Relaxed point defects in Sr6P3N (R-3)

Each is one defect in a periodic cell, named by the atoms that it adds and removes. Nearby atoms may have rearranged, and its site needn't be the most stable one. Unless it was free, the lattice is the bulk crystal's, which may come from another functional.

One N vacancy (N5P18Sr36, charge +3), relaxed in r2SCAN+rVV10:
59
Lattice="6.2796 -10.8766 0 -6.2796 -10.8766 0 0 0 -13.7143" pbc="T T T"
Sr -1.444 -16.279 -12.813
Sr 2.258 -14.865 -12.815
Sr -0.808 -12.369 -12.817
Sr 3.795 -10.509 -12.296
Sr -4.709 -8.903 -12.299
Sr 0.915 -2.346 -12.29
P 0.994 -10.205 -11.663
P -3.05 -6.633 -11.665
P 2.061 -4.919 -11.665
P -1.072 -18.939 -11.366
N 0.001 -14.506 -11.399
P 4.372 -13.219 -11.354
P -3.304 -11.362 -11.372
Sr -1.399 -8.933 -10.482
Sr 2.152 -7.621 -10.477
Sr -0.756 -5.209 -10.483
Sr 0.805 -16.676 -10.048
Sr -2.28 -14.119 -10.047
Sr 1.474 -12.719 -10.045
N -0.002 -7.255 -9.124
Sr -0.847 -19.646 -8.277
Sr 4.879 -12.668 -8.272
Sr -4.033 -11.196 -8.279
Sr 1.376 -5.565 -7.65
Sr 0.78 -9.286 -7.645
Sr -2.15 -6.909 -7.643
P 1.09 -17.495 -7.17
P -3.132 -13.949 -7.166
P 2.05 -12.064 -7.164
N 6.279 -10.875 -6.857
P -2.048 -9.692 -6.55
P 3.137 -7.809 -6.546
P -1.088 -4.264 -6.548
Sr -1.372 -16.201 -6.067
Sr 2.147 -14.85 -6.07
Sr -0.773 -12.467 -6.067
Sr 4.031 -10.559 -5.435
Sr -4.878 -9.085 -5.44
Sr 0.846 -2.108 -5.439
N -0.004 -14.505 -4.591
Sr -1.472 -9.039 -3.669
Sr 2.278 -7.638 -3.668
Sr -0.804 -5.083 -3.668
Sr 0.755 -16.552 -3.234
Sr -2.153 -14.135 -3.234
Sr 1.395 -12.823 -3.238
P -4.371 -8.54 -2.358
P 1.071 -2.819 -2.353
P 3.303 -10.396 -2.341
N -0.002 -7.251 -2.315
P 3.052 -15.122 -2.051
P -0.994 -11.552 -2.051
P -2.063 -16.836 -2.049
Sr -0.916 -19.409 -1.423
Sr 4.716 -12.85 -1.414
Sr -3.795 -11.252 -1.42
Sr 0.806 -9.388 -0.897
Sr -2.258 -6.891 -0.898
Sr 1.442 -5.476 -0.9

One N vacancy (N5P18Sr36, charge +1), loosely relaxed in r2SCAN+rVV10:
59
Lattice="6.2796 -10.8766 0 -6.2796 -10.8766 0 0 0 -13.7143" pbc="T T T"
Sr -1.431 -16.308 -12.813
Sr 2.282 -14.843 -12.815
Sr -0.842 -12.358 -12.813
Sr 4.139 -10.546 -12.252
Sr -4.928 -9.185 -12.261
Sr 0.787 -2.02 -12.258
P 1.115 -10.208 -11.748
P -3.113 -6.737 -11.744
P 2.007 -4.812 -11.749
N 0.004 -14.502 -11.431
P -1.114 -18.77 -11.144
P 4.25 -13.33 -11.14
P -3.138 -11.405 -11.142
Sr -1.345 -8.935 -10.66
Sr 2.127 -7.586 -10.673
Sr -0.775 -5.237 -10.673
Sr 0.88 -16.614 -10.09
Sr -2.267 -14.209 -10.092
Sr 1.384 -12.679 -10.086
N 0.001 -7.245 -9.199
Sr -0.937 -19.377 -8.274
Sr 4.7 -12.871 -8.27
Sr -3.765 -11.247 -8.273
Sr 0.771 -9.279 -7.783
Sr -2.145 -6.908 -7.777
Sr 1.375 -5.561 -7.782
P 1.085 -17.396 -7.182
P -3.052 -13.991 -7.185
P 1.971 -12.113 -7.178
P -1.971 -9.64 -6.535
P 3.054 -7.76 -6.531
P -1.083 -4.354 -6.533
Sr -1.371 -16.186 -5.929
Sr 2.148 -14.847 -5.934
Sr -0.773 -12.471 -5.937
Sr 3.765 -10.505 -5.44
Sr -4.697 -8.877 -5.445
Sr 0.939 -2.372 -5.442
N 0.002 -14.498 -4.515
Sr -1.384 -9.07 -3.628
Sr 2.269 -7.541 -3.624
Sr -0.879 -5.138 -3.624
Sr 0.774 -16.512 -3.046
Sr -2.125 -14.17 -3.041
Sr 1.352 -12.814 -3.049
P 3.141 -10.344 -2.573
P -4.251 -8.419 -2.575
P 1.115 -2.979 -2.571
N -0.001 -7.25 -2.282
P -2.006 -16.942 -1.964
P 3.113 -15.015 -1.972
P -1.114 -11.544 -1.967
Sr -0.785 -19.732 -1.456
Sr 4.923 -12.569 -1.46
Sr -4.139 -11.202 -1.458
Sr 0.846 -9.395 -0.902
Sr -2.281 -6.907 -0.902
Sr 1.433 -5.442 -0.902
N 6.276 -10.879 -0.001

One N vacancy (N5P18Sr36, charge +2, atomic moments summing to 0.2 μB), relaxed in r2SCAN+rVV10:
59
Lattice="6.2796 -10.8766 0 -6.2796 -10.8766 0 0 0 -13.7143" pbc="T T T"
Sr -1.44 -16.3 -12.8
Sr 2.276 -14.853 -12.801
Sr -0.836 -12.357 -12.801
Sr 3.909 -10.516 -12.227
Sr -4.776 -9.003 -12.235
Sr 0.872 -2.243 -12.233
P 1.042 -10.201 -11.702
P -3.073 -6.681 -11.701
P 2.033 -4.879 -11.699
N 0 -14.504 -11.403
P -1.08 -18.882 -11.241
P 4.33 -13.255 -11.233
P -3.252 -11.381 -11.237
Sr -1.373 -8.942 -10.519
Sr 2.147 -7.599 -10.52
Sr -0.776 -5.223 -10.521
Sr 0.831 -16.659 -10.047
Sr -2.282 -14.145 -10.045
Sr 1.45 -12.705 -10.046
N 0 -7.254 -9.137
Sr -0.847 -19.625 -8.248
Sr 4.861 -12.681 -8.244
Sr -4.012 -11.21 -8.246
Sr 0.782 -9.283 -7.666
Sr -2.148 -6.915 -7.664
Sr 1.368 -5.558 -7.671
P 1.096 -17.472 -7.166
P -3.12 -13.968 -7.162
P 2.026 -12.068 -7.163
N 0 -0.002 -6.857
P 3.121 -7.789 -6.553
P -2.026 -9.689 -6.549
P -1.096 -4.285 -6.549
Sr 2.149 -14.843 -6.051
Sr -1.368 -16.199 -6.045
Sr -0.782 -12.474 -6.048
Sr 4.012 -10.547 -5.468
Sr -4.861 -9.075 -5.47
Sr 0.847 -2.132 -5.468
N 0 -14.503 -4.577
Sr -1.45 -9.052 -3.668
Sr 2.282 -7.611 -3.67
Sr -0.83 -5.098 -3.668
Sr 0.775 -16.533 -3.192
Sr -2.148 -14.158 -3.194
Sr 1.373 -12.815 -3.197
P 3.252 -10.376 -2.477
P -4.331 -8.502 -2.48
P 1.08 -2.876 -2.475
N 0 -7.253 -2.312
P -2.033 -16.878 -2.015
P 3.074 -15.076 -2.014
P -1.042 -11.557 -2.012
Sr -0.872 -19.514 -1.48
Sr 4.777 -12.754 -1.481
Sr -3.909 -11.242 -1.488
Sr 0.836 -9.4 -0.914
Sr -2.275 -6.904 -0.914
Sr 1.44 -5.457 -0.914

One P vacancy (N6P17Sr36, charge +3), loosely relaxed in r2SCAN+rVV10:
59
Lattice="6.2796 -10.8766 0 -6.2796 -10.8766 0 0 0 -13.7143" pbc="T T T"
N 6.219 -10.842 -13.709
Sr 2.242 -14.797 -12.905
Sr -1.366 -16.107 -12.769
Sr -0.879 -12.225 -12.757
Sr 3.909 -10.768 -12.68
Sr -4.775 -9.219 -12.565
Sr 0.738 -2.031 -12.236
P 1.089 -10.03 -11.751
P -3.31 -6.685 -11.729
P 2.082 -4.867 -11.629
N -0.002 -14.409 -11.397
P 4.183 -13.317 -11.145
P -3.251 -11.335 -11.132
Sr -0.844 -5.225 -10.603
Sr -1.476 -8.893 -10.539
Sr 2.02 -7.577 -10.408
Sr 1.417 -12.468 -10.096
Sr -2.293 -14.052 -10.007
Sr 1.283 -16.03 -9.815
N -0.049 -7.233 -9.177
Sr 4.82 -12.719 -8.233
Sr -3.979 -11.211 -8.189
Sr -0.769 -19.66 -8.145
Sr 1.356 -5.502 -7.68
Sr 0.738 -9.316 -7.64
Sr -2.116 -6.946 -7.609
P 1.109 -17.488 -7.223
P 1.961 -12.143 -7.195
P -3.118 -13.976 -7.148
N -0.021 -21.701 -6.865
P 3.121 -7.796 -6.642
P -1.116 -4.297 -6.568
P -2.005 -9.704 -6.503
Sr -1.343 -16.193 -6.073
Sr -0.807 -12.513 -5.964
Sr 2.167 -14.863 -5.915
Sr 3.934 -10.599 -5.506
Sr 0.849 -2.163 -5.488
Sr -4.806 -9.071 -5.44
N -0.012 -14.58 -4.535
Sr 2.314 -7.599 -3.669
Sr -0.812 -5.174 -3.694
Sr -1.411 -9.131 -3.629
Sr 0.782 -16.586 -3.085
Sr -2.12 -14.276 -3.084
Sr 1.331 -12.856 -3.099
P 3.152 -10.434 -2.582
P 1.147 -3.053 -2.616
P -4.218 -8.509 -2.529
N 0.038 -7.28 -2.302
P 3.129 -15.059 -2.042
P -1.115 -11.625 -1.941
P -1.969 -17.04 -1.819
Sr -0.753 -19.832 -1.674
Sr 4.965 -12.692 -1.619
Sr -4.101 -11.33 -1.534
Sr 0.821 -9.39 -0.971
Sr -2.26 -6.891 -0.929
Sr 1.457 -5.502 -0.865

One P vacancy (N6P17Sr36, charge +1), loosely relaxed in r2SCAN+rVV10:
59
Lattice="6.2796 -10.8766 0 -6.2796 -10.8766 0 0 0 -13.7143" pbc="T T T"
N 6.242 -10.821 -13.694
Sr -1.398 -16.297 -12.753
Sr 2.279 -14.836 -12.833
Sr -0.857 -12.323 -12.791
Sr 4.108 -10.575 -12.32
Sr 0.773 -2.04 -12.295
Sr -4.988 -9.191 -12.248
P 1.103 -10.156 -11.744
P -3.185 -6.735 -11.75
P 2.044 -4.855 -11.706
N -0.014 -14.516 -11.409
P -3.211 -11.385 -11.151
P 4.257 -13.315 -11.148
Sr -1.407 -8.944 -10.582
Sr -0.804 -5.245 -10.607
Sr 2.093 -7.593 -10.523
Sr 1.439 -12.634 -10.077
Sr 0.953 -16.509 -9.987
Sr -2.302 -14.127 -10.045
N 0.002 -7.258 -9.18
Sr -0.816 -19.62 -8.197
Sr 4.843 -12.697 -8.238
Sr -3.995 -11.214 -8.228
Sr 0.774 -9.3 -7.685
Sr -2.127 -6.925 -7.667
Sr 1.361 -5.532 -7.705
P 1.104 -17.457 -7.173
P -3.115 -13.973 -7.162
P 1.987 -12.102 -7.186
N -0.015 -21.72 -6.868
P -2.001 -9.692 -6.559
P 3.109 -7.772 -6.595
P -1.099 -4.298 -6.549
Sr -1.363 -16.188 -6.03
Sr 2.156 -14.841 -5.984
Sr -0.793 -12.487 -5.997
Sr 3.959 -10.559 -5.511
Sr -4.817 -9.064 -5.487
Sr 0.852 -2.147 -5.476
N -0.008 -14.529 -4.552
Sr -1.412 -9.087 -3.668
Sr 2.301 -7.589 -3.668
Sr -0.839 -5.104 -3.654
Sr 0.78 -16.548 -3.116
Sr -2.14 -14.194 -3.095
Sr 1.353 -12.823 -3.123
P 3.163 -10.38 -2.619
P -4.246 -8.467 -2.612
P 1.115 -2.953 -2.569
N 0.018 -7.258 -2.305
P 3.109 -15.036 -1.992
P -1.102 -11.568 -1.968
P -1.995 -16.965 -1.904
Sr -0.762 -19.771 -1.592
Sr 4.914 -12.596 -1.488
Sr -4.108 -11.218 -1.446
Sr 0.855 -9.403 -0.943
Sr -2.29 -6.927 -0.934
Sr 1.439 -5.455 -0.905

One P vacancy (N6P17Sr36, charge -1), relaxed in r2SCAN+rVV10:
59
Lattice="6.2796 -10.8766 0 -6.2796 -10.8766 0 0 0 -13.7143" pbc="T T T"
N 6.237 -10.838 -13.592
Sr -1.456 -16.295 -12.817
Sr 2.245 -14.934 -12.848
Sr -0.762 -12.354 -12.841
Sr 4.195 -10.578 -12.051
Sr 0.743 -1.996 -12.138
Sr -5.04 -9.248 -12.023
P 1.146 -10.176 -11.75
P -3.165 -6.802 -11.739
P 1.982 -4.843 -11.729
N -0.014 -14.557 -11.439
P 4.172 -13.443 -11.19
P -3.069 -11.441 -11.233
Sr -1.356 -8.979 -10.61
Sr -0.82 -5.275 -10.632
Sr 2.149 -7.58 -10.541
Sr -2.291 -14.163 -10.089
Sr 1.432 -12.689 -10.086
Sr 0.894 -16.585 -10.018
N 0.012 -7.263 -9.184
Sr 4.872 -12.617 -8.324
Sr -4.055 -11.183 -8.327
Sr -0.788 -19.689 -8.199
Sr 0.798 -9.289 -7.71
Sr -2.143 -6.921 -7.69
Sr 1.363 -5.532 -7.719
P -3.12 -13.955 -7.2
P 1.989 -12.093 -7.197
P 1.111 -17.436 -7.149
N 0.001 -21.727 -6.735
P -2.002 -9.686 -6.591
P 3.109 -7.766 -6.596
P -1.098 -4.275 -6.586
Sr -1.373 -16.18 -6.056
Sr -0.8 -12.471 -6.052
Sr 2.163 -14.824 -6.016
Sr 3.987 -10.56 -5.508
Sr -4.819 -9.082 -5.478
Sr 0.848 -2.123 -5.486
N -0.014 -14.492 -4.583
Sr -1.425 -9.067 -3.68
Sr 2.295 -7.579 -3.697
Sr -0.837 -5.076 -3.671
Sr 0.771 -16.541 -3.17
Sr -2.158 -14.147 -3.128
Sr 1.358 -12.806 -3.15
P 3.176 -10.356 -2.648
P -4.269 -8.466 -2.614
P 1.085 -2.889 -2.558
N 0.006 -7.239 -2.305
P -2.017 -16.921 -1.996
P 3.099 -15.036 -2.016
P -1.087 -11.532 -1.994
Sr -0.784 -19.745 -1.452
Sr 4.877 -12.549 -1.365
Sr -4.109 -11.175 -1.304
Sr 0.914 -9.379 -0.93
Sr -2.309 -6.957 -0.933
Sr 1.426 -5.411 -0.93

One P vacancy (N6P17Sr36, charge +2, atomic moments summing to 0.2 μB), relaxed in r2SCAN+rVV10:
59
Lattice="6.2796 -10.8766 0 -6.2796 -10.8766 0 0 0 -13.7143" pbc="T T T"
N 6.233 -10.82 -13.693
Sr 2.271 -14.806 -12.856
Sr -1.391 -16.232 -12.759
Sr -0.865 -12.278 -12.782
Sr 4.031 -10.643 -12.453
Sr -4.924 -9.203 -12.344
Sr 0.765 -2.054 -12.299
P 1.092 -10.109 -11.741
P -3.23 -6.714 -11.744
P 2.064 -4.871 -11.673
N -0.019 -14.478 -11.405
P 4.243 -13.311 -11.146
P -3.236 -11.371 -11.148
Sr -1.439 -8.929 -10.563
Sr -0.816 -5.237 -10.612
Sr 2.058 -7.591 -10.463
Sr 1.435 -12.574 -10.089
Sr -2.308 -14.1 -10.026
Sr 1.07 -16.328 -9.925
N -0.024 -7.248 -9.179
Sr -0.798 -19.638 -8.177
Sr 4.838 -12.711 -8.233
Sr -3.987 -11.222 -8.213
Sr 0.76 -9.309 -7.673
Sr 1.363 -5.519 -7.698
Sr -2.122 -6.935 -7.633
P 1.103 -17.475 -7.194
P -3.116 -13.975 -7.151
P 1.981 -12.118 -7.19
N -0.015 -21.713 -6.878
P 3.115 -7.784 -6.621
P -1.105 -4.299 -6.55
P -2.002 -9.702 -6.541
Sr -1.353 -16.192 -6.052
Sr 2.151 -14.853 -5.959
Sr -0.793 -12.501 -5.989
Sr 3.955 -10.574 -5.511
Sr -4.815 -9.066 -5.472
Sr 0.852 -2.151 -5.476
N -0.018 -14.55 -4.544
Sr -1.411 -9.093 -3.656
Sr 2.306 -7.589 -3.669
Sr -0.83 -5.132 -3.668
Sr 0.79 -16.556 -3.108
Sr -2.133 -14.216 -3.077
Sr 1.343 -12.839 -3.116
P 3.152 -10.396 -2.611
P -4.235 -8.477 -2.591
P 1.127 -2.989 -2.576
N 0.028 -7.263 -2.304
P 3.122 -15.04 -2.003
P -1.102 -11.58 -1.96
P -1.976 -16.993 -1.875
Sr -0.757 -19.8 -1.638
Sr 4.935 -12.618 -1.539
Sr -4.104 -11.248 -1.474
Sr 0.845 -9.391 -0.948
Sr -2.282 -6.922 -0.933
Sr 1.452 -5.482 -0.89

One Sr vacancy (N6P18Sr35, charge -1, atomic moments summing to 0.6 μB), relaxed in r2SCAN+rVV10:
59
Lattice="6.2796 -10.8766 0 -6.2796 -10.8766 0 0 0 -13.7143" pbc="T T T"
Sr -1.444 -16.187 -12.915
Sr -0.816 -12.331 -12.767
Sr 2.287 -14.913 -12.701
Sr 4.137 -10.625 -12.255
Sr -4.907 -9.276 -12.274
Sr 0.806 -2.108 -12.341
P 1.119 -10.207 -11.689
P -3.108 -6.813 -11.675
P 2.011 -4.897 -11.68
P -1.148 -18.784 -11.63
N -0.005 -14.5 -11.408
P 4.321 -13.364 -11.074
P -3.182 -11.459 -11.11
Sr -0.774 -5.268 -10.611
Sr -1.367 -9.024 -10.526
Sr 2.344 -7.648 -10.465
Sr 0.67 -16.941 -10.053
Sr -2.278 -14.171 -10.05
Sr 1.48 -12.744 -10.016
N 0 -7.258 -9.155
Sr 4.908 -12.623 -8.169
Sr -4.079 -11.224 -8.193
Sr 0.791 -9.264 -7.672
Sr -2.166 -6.861 -7.692
Sr 1.347 -5.449 -7.739
P -3.056 -13.97 -7.156
P 1.171 -17.298 -7.125
P 2.034 -12.003 -7.147
P -2.027 -9.648 -6.606
P 2.993 -7.628 -6.585
N 0.117 -0.251 -6.63
P -1.097 -4.306 -6.5
Sr -1.362 -16.221 -6.04
Sr 2.185 -14.74 -6.01
Sr -0.765 -12.436 -6.049
Sr 4.111 -10.329 -5.662
Sr -4.978 -9.04 -5.652
Sr 0.886 -2.22 -5.384
N 0.012 -14.423 -4.555
Sr -1.492 -9.066 -3.681
Sr 2.272 -7.57 -3.696
Sr -0.879 -5.103 -3.598
Sr 0.802 -16.522 -3.211
Sr -2.154 -14.136 -3.166
Sr 1.384 -12.752 -3.132
P 3.205 -10.307 -2.657
P -4.33 -8.453 -2.667
P 1.113 -3.011 -2.473
N -0.043 -7.261 -2.266
P -2 -16.885 -2.093
P -1.109 -11.531 -1.961
P 3.061 -15.021 -1.918
Sr 4.908 -12.548 -1.519
Sr -4.171 -11.207 -1.502
Sr -0.829 -19.64 -1.324
Sr 0.873 -9.401 -0.924
Sr -2.345 -6.958 -0.911
Sr 1.459 -5.515 -0.892
N 0.005 -0.071 -0.023

One interstitial N atom (N7P18Sr36, charge +1, atomic moments summing to 1.2 μB), loosely relaxed in r2SCAN+rVV10:
61
Lattice="6.2796 -10.8766 0 -6.2796 -10.8766 0 0 0 -13.7143" pbc="T T T"
N 5.775 -10.816 -13.313
Sr -1.457 -16.311 -12.775
Sr 2.257 -14.835 -12.802
Sr -0.907 -12.342 -12.801
Sr 0.8 -2.106 -12.263
Sr -4.877 -9.121 -12.246
Sr 3.855 -10.518 -11.909
P -3.136 -6.728 -11.753
P 0.947 -10.183 -11.679
P 1.969 -4.823 -11.749
N -0.041 -14.493 -11.407
P -1.121 -18.806 -11.121
P 4.245 -13.328 -11.097
P -3.258 -11.395 -11.122
Sr 2.089 -7.549 -10.572
Sr -0.828 -5.231 -10.579
Sr -1.452 -8.935 -10.492
Sr 0.838 -16.655 -10.061
Sr -2.33 -14.166 -10.056
Sr 1.352 -12.721 -10.019
N -0.017 -7.227 -9.145
Sr -0.85 -19.591 -8.219
Sr 4.834 -12.709 -8.205
Sr -4.01 -11.223 -8.212
Sr 0.786 -9.281 -7.709
Sr -2.135 -6.908 -7.66
Sr 1.351 -5.547 -7.671
P 1.111 -17.451 -7.191
P -3.096 -13.984 -7.16
P 2.002 -12.066 -7.151
N 0 0 -6.857
P -2.001 -9.687 -6.563
P 3.097 -7.768 -6.555
P -1.11 -4.301 -6.524
Sr 2.137 -14.844 -6.056
Sr -1.35 -16.206 -6.043
Sr -0.786 -12.472 -6.005
Sr 4.01 -10.529 -5.503
Sr -4.834 -9.044 -5.51
Sr 0.851 -2.163 -5.496
N 0.02 -14.526 -4.571
Sr -1.351 -9.032 -3.695
Sr 2.33 -7.586 -3.66
Sr -0.837 -5.098 -3.654
Sr 1.453 -12.816 -3.222
Sr 0.827 -16.521 -3.135
Sr -2.087 -14.204 -3.143
P 3.259 -10.357 -2.592
P -4.244 -8.424 -2.619
P 1.122 -2.946 -2.594
N 0.041 -7.259 -2.307
P -1.969 -16.93 -1.965
P 3.137 -15.025 -1.962
P -0.947 -11.569 -2.035
Sr -3.855 -11.234 -1.805
Sr -0.799 -19.647 -1.452
Sr 4.878 -12.632 -1.469
Sr 0.908 -9.41 -0.913
Sr -2.256 -6.918 -0.913
Sr 1.457 -5.442 -0.939
N -5.775 -10.937 -0.401

One interstitial N atom (N7P18Sr36, charge +3), loosely relaxed in r2SCAN+rVV10:
61
Lattice="6.2796 -10.8766 0 -6.2796 -10.8766 0 0 0 -13.7143" pbc="T T T"
N -5.929 -10.444 -13.514
Sr -1.422 -16.254 -12.834
Sr 2.281 -14.844 -12.814
Sr -0.807 -12.353 -12.809
Sr 3.889 -10.519 -12.283
Sr 0.883 -2.279 -12.281
Sr -4.666 -8.859 -12.067
P 1.049 -10.193 -11.687
P 2.085 -4.872 -11.688
P -2.983 -6.568 -11.632
N 0.009 -14.483 -11.394
P -1.073 -18.879 -11.293
P 4.35 -13.234 -11.252
P -3.262 -11.356 -11.292
Sr -1.322 -8.907 -10.491
Sr 2.161 -7.587 -10.502
Sr -0.692 -5.17 -10.462
Sr 0.844 -16.602 -10.023
Sr -2.271 -14.116 -10.049
Sr 1.471 -12.685 -10.039
N 0.032 -7.246 -9.116
Sr -4.019 -11.207 -8.258
Sr -0.846 -19.624 -8.248
Sr 4.867 -12.673 -8.235
Sr -2.169 -6.904 -7.674
Sr 0.8 -9.283 -7.642
Sr 1.395 -5.57 -7.638
P 1.085 -17.472 -7.16
P -3.14 -13.95 -7.175
P 2.032 -12.078 -7.147
N 0 -21.749 -6.857
P -2.03 -9.675 -6.574
P -1.086 -4.287 -6.559
P 3.141 -7.803 -6.534
Sr -1.385 -16.187 -6.088
Sr -0.797 -12.466 -6.077
Sr 2.155 -14.851 -6.036
Sr 4.019 -10.55 -5.457
Sr -4.862 -9.075 -5.476
Sr 0.84 -2.123 -5.468
N -0.046 -14.502 -4.594
Sr -1.475 -9.063 -3.678
Sr 2.266 -7.633 -3.664
Sr -0.842 -5.161 -3.694
Sr 0.7 -16.579 -3.256
Sr -2.168 -14.159 -3.197
Sr 1.322 -12.847 -3.222
P -4.353 -8.517 -2.458
P 3.261 -10.397 -2.422
P 1.066 -2.872 -2.424
N -0.011 -7.273 -2.313
P 2.99 -15.184 -2.08
P -2.085 -16.881 -2.03
P -1.049 -11.555 -2.029
Sr 4.665 -12.888 -1.646
Sr -0.884 -19.475 -1.431
Sr -3.889 -11.237 -1.434
Sr 0.808 -9.405 -0.908
Sr -2.286 -6.91 -0.9
Sr 1.421 -5.491 -0.887
N 5.934 -11.309 -0.197

One interstitial N atom (N7P18Sr36, charge -3), relaxed in r2SCAN+rVV10:
61
Lattice="6.2796 -10.8766 0 -6.2796 -10.8766 0 0 0 -13.7143" pbc="T T T"
N 6.277 -10.875 -13.53
Sr -1.56 -16.126 -12.895
Sr 2.19 -15.041 -12.892
Sr -0.622 -12.339 -12.895
P 1.245 -10.138 -11.753
P -3.123 -6.887 -11.754
P 1.879 -4.722 -11.753
Sr 4.376 -10.568 -11.711
Sr -5.06 -9.382 -11.716
Sr 0.681 -1.801 -11.714
N 0.004 -14.503 -11.531
P -1.198 -18.468 -11.238
P 4.031 -13.551 -11.226
P -2.841 -11.486 -11.243
Sr -1.286 -8.997 -10.631
Sr 2.145 -7.49 -10.649
Sr -0.866 -5.269 -10.64
Sr 0.865 -16.616 -10.13
Sr -2.258 -14.192 -10.129
Sr 1.393 -12.697 -10.126
N -6.276 -10.875 -9.913
N 0.001 -7.248 -9.167
Sr -0.773 -19.809 -8.452
Sr 4.987 -12.517 -8.443
Sr -4.209 -11.184 -8.446
Sr 0.808 -9.256 -7.73
Sr -2.137 -6.942 -7.723
Sr 1.346 -5.55 -7.733
P 1.119 -17.455 -7.243
P -3.114 -13.99 -7.241
P 2.006 -12.054 -7.239
N -6.276 -10.874 -6.579
P -2.005 -9.688 -6.589
P 3.117 -7.773 -6.582
P -1.098 -4.296 -6.587
Sr -1.354 -16.218 -6.132
Sr 2.168 -14.822 -6.141
Sr -0.804 -12.468 -6.133
Sr 4.038 -10.542 -5.497
Sr -4.865 -9.095 -5.504
Sr 0.837 -2.108 -5.499
N 0.006 -14.5 -4.661
Sr -1.474 -9.085 -3.68
Sr 2.326 -7.612 -3.678
Sr -0.846 -5.055 -3.677
Sr 0.764 -16.562 -3.228
Sr -2.162 -14.13 -3.228
Sr 1.411 -12.809 -3.228
P 3.239 -10.36 -2.595
P -4.311 -8.498 -2.599
P 1.08 -2.887 -2.595
N 0.001 -7.251 -2.315
P -2.024 -16.886 -2.037
P 3.082 -15.062 -2.036
P -1.051 -11.558 -2.04
Sr -0.773 -19.717 -1.175
Sr 4.908 -12.565 -1.179
Sr -4.128 -11.219 -1.174
Sr 0.947 -9.396 -0.939
Sr -2.328 -6.999 -0.939
Sr 1.381 -5.355 -0.939

One interstitial N atom (N7P18Sr36, charge +2, atomic moments summing to 0.6 μB), loosely relaxed in r2SCAN+rVV10:
61
Lattice="6.2796 -10.8766 0 -6.2796 -10.8766 0 0 0 -13.7143" pbc="T T T"
N 5.814 -10.815 -13.321
Sr -1.459 -16.284 -12.797
Sr 2.244 -14.855 -12.818
Sr -0.905 -12.331 -12.801
Sr -4.781 -9.088 -12.273
Sr 0.893 -2.168 -12.27
Sr 3.821 -10.511 -11.888
P 0.949 -10.185 -11.67
P -3.108 -6.699 -11.724
P 2.015 -4.844 -11.708
N -0.03 -14.504 -11.408
P -1.077 -18.853 -11.237
P 4.313 -13.304 -11.225
P -3.253 -11.392 -11.119
Sr -0.794 -5.241 -10.56
Sr -1.438 -8.932 -10.486
Sr 2.106 -7.554 -10.52
Sr 0.833 -16.658 -10.07
Sr -2.303 -14.153 -10.018
Sr 1.373 -12.743 -10.041
N -0.023 -7.233 -9.141
Sr -0.821 -19.613 -8.254
Sr 4.867 -12.706 -8.244
Sr -3.997 -11.224 -8.193
Sr 0.775 -9.292 -7.702
Sr 1.352 -5.544 -7.671
Sr -2.142 -6.891 -7.649
P 1.1 -17.472 -7.191
P 2.018 -12.088 -7.187
P -3.114 -13.975 -7.107
N 0 0 -6.858
P 3.115 -7.778 -6.608
P -2.017 -9.664 -6.528
P -1.1 -4.281 -6.524
Sr 2.142 -14.862 -6.066
Sr -1.352 -16.209 -6.044
Sr -0.774 -12.461 -6.014
Sr 3.998 -10.528 -5.522
Sr -4.867 -9.046 -5.47
Sr 0.821 -2.139 -5.461
N 0.023 -14.519 -4.573
Sr -1.372 -9.01 -3.673
Sr 2.304 -7.599 -3.697
Sr -0.831 -5.095 -3.645
Sr 0.794 -16.512 -3.155
Sr -2.106 -14.199 -3.194
Sr 1.439 -12.821 -3.228
P 3.254 -10.36 -2.596
P -4.312 -8.448 -2.491
P 1.078 -2.899 -2.478
N 0.032 -7.249 -2.306
P -2.014 -16.909 -2.006
P 3.109 -15.054 -1.991
P -0.948 -11.568 -2.043
Sr -3.82 -11.242 -1.826
Sr -0.892 -19.585 -1.445
Sr 4.782 -12.665 -1.441
Sr 0.907 -9.421 -0.914
Sr -2.243 -6.897 -0.897
Sr 1.461 -5.468 -0.918
N -5.813 -10.937 -0.393

One interstitial N atom (N7P18Sr36, charge -2, atomic moments summing to 0.7 μB), relaxed in r2SCAN+rVV10:
61
Lattice="6.2796 -10.8766 0 -6.2796 -10.8766 0 0 0 -13.7143" pbc="T T T"
N 6.272 -10.876 -13.458
Sr -1.548 -16.151 -12.888
Sr 2.205 -15.018 -12.892
Sr -0.649 -12.333 -12.891
P 1.244 -10.148 -11.765
P -3.132 -6.878 -11.765
P 1.886 -4.721 -11.765
Sr 4.317 -10.561 -11.736
Sr -5.026 -9.336 -11.729
Sr 0.705 -1.849 -11.724
N 0.003 -14.498 -11.535
P -1.191 -18.502 -11.211
P 4.053 -13.527 -11.206
P -2.868 -11.474 -11.226
Sr 2.134 -7.491 -10.663
Sr -0.863 -5.279 -10.657
Sr -1.277 -8.986 -10.65
Sr 0.868 -16.595 -10.127
Sr -2.246 -14.203 -10.128
Sr 1.376 -12.697 -10.121
N -6.256 -10.875 -9.81
N -0.001 -7.249 -9.179
Sr -0.809 -19.713 -8.409
Sr 4.927 -12.6 -8.411
Sr -4.104 -11.198 -8.424
Sr 0.803 -9.263 -7.744
Sr -2.134 -6.935 -7.727
Sr 1.352 -5.555 -7.742
P 1.119 -17.454 -7.244
P -3.106 -13.993 -7.239
P 2.004 -12.062 -7.237
N 0.002 -0.002 -6.733
P -2.007 -9.681 -6.59
P 3.113 -7.777 -6.59
P -1.091 -4.294 -6.59
Sr -1.355 -16.216 -6.105
Sr 2.165 -14.83 -6.115
Sr -0.799 -12.464 -6.114
Sr 4.024 -10.54 -5.528
Sr -4.861 -9.084 -5.526
Sr 0.851 -2.121 -5.522
N 0.004 -14.497 -4.655
Sr -1.473 -9.089 -3.68
Sr 2.326 -7.612 -3.682
Sr -0.845 -5.053 -3.68
Sr 0.76 -16.56 -3.212
Sr -2.165 -14.129 -3.208
Sr 1.408 -12.812 -3.201
P 3.257 -10.366 -2.615
P -4.326 -8.513 -2.614
P 1.072 -2.866 -2.61
N -0.001 -7.25 -2.318
P -2.029 -16.895 -2.027
P 3.089 -15.063 -2.029
P -1.058 -11.553 -2.029
Sr -0.779 -19.72 -1.179
Sr 4.907 -12.567 -1.18
Sr -4.127 -11.217 -1.171
Sr 0.954 -9.397 -0.953
Sr -2.334 -7.005 -0.951
Sr 1.377 -5.348 -0.955
